Relaxed crystal structures

NaZn4N3 (R-3m), relaxed in r2SCAN:
{"group": "R-3m", "cell": {"a": 3.391, "c": 29.132}, "sites": [["Na", "3a", 0, 0, 0], ["Zn", "6c", 0, 0, 0.1988], ["Zn", "6c", 0, 0, 0.403], ["N", "3b", 0, 0, 0.5], ["N", "6c", 0, 0, 0.2694]]}

LiZn4N3 (R-3m), relaxed in r2SCAN:
{"group": "R-3m", "cell": {"a": 3.374, "c": 27.159}, "sites": [["Li", "3a", 0, 0, 0], ["Zn", "6c", 0, 0, 0.2014], ["Zn", "6c", 0, 0, 0.3944], ["N", "3b", 0, 0, 0.5], ["N", "6c", 0, 0, 0.2772]]}

LiZn4N3 (P3m1), relaxed in r2SCAN:
{"group": "P3m1", "cell": {"a": 3.376, "c": 9.298}, "sites": [["N", "1a", 0, 0, 0], ["Zn", "1b", "1/3", "2/3", 0.0915], ["Zn", "1a", 0, 0, 0.2907], ["N", "1b", "1/3", "2/3", 0.3193], ["Li", "1c", "2/3", "1/3", 0.4625], ["N", "1c", "2/3", "1/3", 0.6761], ["Zn", "1a", 0, 0, 0.6719], ["Zn", "1c", "2/3", "1/3", 0.8893]]}

LiZn4N3 (R-3m), relaxed in r2SCAN:
{"group": "R-3m", "cell": {"a": 3.388, "c": 29.2}, "sites": [["Li", "3a", 0, 0, 0], ["Zn", "6c", 0, 0, 0.1348], ["Zn", "6c", 0, 0, 0.3999], ["N", "3b", 0, 0, 0.5], ["N", "6c", 0, 0, 0.0655]]}

LiZn4N3 (P3m1), relaxed in r2SCAN:
{"group": "P3m1", "cell": {"a": 3.38, "c": 8.789}, "sites": [["Li", "1a", 0, 0, 0], ["Zn", "1b", "1/3", "2/3", 0.1621], ["Zn", "1b", "1/3", "2/3", 0.6255], ["Zn", "1c", "2/3", "1/3", 0.3888], ["Zn", "1c", "2/3", "1/3", 0.8359], ["N", "1a", 0, 0, 0.743], ["N", "1b", "1/3", "2/3", 0.3996], ["N", "1c", "2/3", "1/3", 0.07]]}

RbZn4N3 (R-3m), relaxed in r2SCAN:
{"group": "R-3m", "cell": {"a": 3.427, "c": 32.114}, "sites": [["Rb", "3a", 0, 0, 0], ["Zn", "6c", 0, 0, 0.1955], ["Zn", "6c", 0, 0, 0.4133], ["N", "3b", 0, 0, 0.5], ["N", "6c", 0, 0, 0.259]]}

NaZn4N3 (P-3m1), relaxed in r2SCAN:
{"group": "P-3m1", "cell": {"a": 3.363, "c": 9.876}, "sites": [["Na", "1a", 0, 0, 0], ["N", "1b", 0, 0, 0.5], ["Zn", "2d", "1/3", "2/3", 0.4034], ["N", "2d", "1/3", "2/3", 0.1921], ["Zn", "2d", "1/3", "2/3", 0.7938]]}

LiZn4P3 (R-3m), relaxed in r2SCAN:
{"group": "R-3m", "cell": {"a": 3.974, "c": 30.446}, "sites": [["Li", "3a", 0, 0, 0], ["Zn", "6c", 0, 0, 0.2004], ["Zn", "6c", 0, 0, 0.3987], ["P", "3b", 0, 0, 0.5], ["P", "6c", 0, 0, 0.2782]]}

NaZn4N3 (R-3m), relaxed in r2SCANh:
{"group": "R-3m", "cell": {"a": 3.387, "c": 29.03}, "sites": [["Na", "3a", 0, 0, 0], ["Zn", "6c", 0, 0, 0.1989], ["Zn", "6c", 0, 0, 0.4028], ["N", "3b", 0, 0, 0.5], ["N", "6c", 0, 0, 0.2695]]}
